Relaxed crystal structures

RbCaI3 (Pnma), relaxed in PBE:
{"group": "Pnma", "cell": {"a": 10.713, "b": 4.707, "c": 17.499}, "sites": [["Rb", "4c", 0.0627, 0.25, 0.1787], ["Ca", "4c", 0.3326, 0.25, 0.9461], ["I", "4c", 0.2124, 0.25, 0.787], ["I", "4c", 0.3339, 0.25, 0.5111], ["I", "4c", 0.4817, 0.25, 0.1036]]}

RbYbI3 (Pnma), relaxed in PBE:
{"group": "Pnma", "cell": {"a": 10.714, "b": 4.678, "c": 17.514}, "sites": [["Rb", "4c", 0.0623, 0.25, 0.1783], ["Yb", "4c", 0.3343, 0.25, 0.946], ["I", "4c", 0.2131, 0.25, 0.7868], ["I", "4c", 0.3337, 0.25, 0.5104], ["I", "4c", 0.4803, 0.25, 0.1041]]}

CsSrBr3 (Pnma), relaxed in PBE:
{"group": "Pnma", "cell": {"a": 10.158, "b": 4.688, "c": 17.309}, "sites": [["Cs", "4c", 0.0785, 0.25, 0.1808], ["Sr", "4c", 0.326, 0.25, 0.9455], ["Br", "4c", 0.2022, 0.25, 0.7896], ["Br", "4c", 0.3343, 0.25, 0.511], ["Br", "4c", 0.4853, 0.25, 0.0997]]}

TlBaCl3 (Pnma), relaxed in PBE:
{"group": "Pnma", "cell": {"a": 8.493, "b": 4.71, "c": 17.365}, "sites": [["Tl", "4c", 0.0851, 0.25, 0.229], ["Ba", "4c", 0.2529, 0.25, 0.9631], ["Cl", "4c", 0.1928, 0.25, 0.788], ["Cl", "4c", 0.3802, 0.25, 0.5594], ["Cl", "4c", 0.5278, 0.25, 0.0888]]}

CsBaBr2Cl (Pnma), relaxed in PBE:
{"group": "Pnma", "cell": {"a": 8.391, "b": 4.928, "c": 20.327}, "sites": [["Cs", "4c", 0.1629, 0.25, 0.1908], ["Ba", "4c", 0.2714, 0.25, 0.9558], ["Br", "4c", 0.1716, 0.25, 0.8026], ["Br", "4c", 0.3665, 0.25, 0.5494], ["Cl", "4c", 0.5138, 0.25, 0.0768]]}

CsBaBr3 (Pnma), no spin, relaxed in PBE:
{"group": "Pnma", "cell": {"a": 8.739, "b": 5.011, "c": 19.76}, "sites": [["Cs", "4c", 0.1454, 0.25, 0.199], ["Ba", "4c", 0.2619, 0.25, 0.9571], ["Br", "4c", 0.1662, 0.25, 0.8007], ["Br", "4c", 0.3698, 0.25, 0.549], ["Br", "4c", 0.5129, 0.25, 0.0865]]}

CsBaBr2Cl (Pnma), relaxed in PBE:
{"group": "Pnma", "cell": {"a": 8.751, "b": 4.957, "c": 18.905}, "sites": [["Cs", "4c", 0.1263, 0.25, 0.2097], ["Ba", "4c", 0.26, 0.25, 0.9553], ["Cl", "4c", 0.1725, 0.25, 0.8006], ["Br", "4c", 0.3701, 0.25, 0.5526], ["Br", "4c", 0.5127, 0.25, 0.091]]}

CsPbCl3 (Pnma), relaxed in PBE:
{"group": "Pnma", "cell": {"a": 9.58, "b": 4.501, "c": 16.506}, "sites": [["Cs", "4c", 0.0875, 0.25, 0.1745], ["Pb", "4c", 0.3316, 0.25, 0.9397], ["Cl", "4c", 0.2, 0.25, 0.7919], ["Cl", "4c", 0.3333, 0.25, 0.5019], ["Cl", "4c", 0.4805, 0.25, 0.1077]]}

CsBaICl2 (Pnma), relaxed in PBE:
{"group": "Pnma", "cell": {"a": 8.928, "b": 4.916, "c": 19.27}, "sites": [["Cs", "4c", 0.1402, 0.25, 0.2104], ["Ba", "4c", 0.2331, 0.25, 0.9569], ["Cl", "4c", 0.1511, 0.25, 0.8044], ["Cl", "4c", 0.3756, 0.25, 0.5428], ["I", "4c", 0.5064, 0.25, 0.0964]]}

CsBaBr2Cl (Pnma), relaxed in PBE:
{"group": "Pnma", "cell": {"a": 8.588, "b": 4.908, "c": 19.755}, "sites": [["Cs", "4c", 0.1584, 0.25, 0.1961], ["Ba", "4c", 0.2507, 0.25, 0.96], ["Br", "4c", 0.1565, 0.25, 0.8028], ["Cl", "4c", 0.3736, 0.25, 0.5433], ["Br", "4c", 0.5135, 0.25, 0.0861]]}

CsBaBr2Cl (Pnma), no spin, relaxed in PBE:
{"group": "Pnma", "cell": {"a": 8.987, "b": 11.609, "c": 8.537}, "sites": [["Cs", "4c", 0.0714, 0.25, 1.0009], ["Ba", "4b", 0, 0, 0.5], ["Cl", "4c", 0.4575, 0.25, 0.1024], ["Br", "8d", 0.3023, 0.0526, 0.693]]}
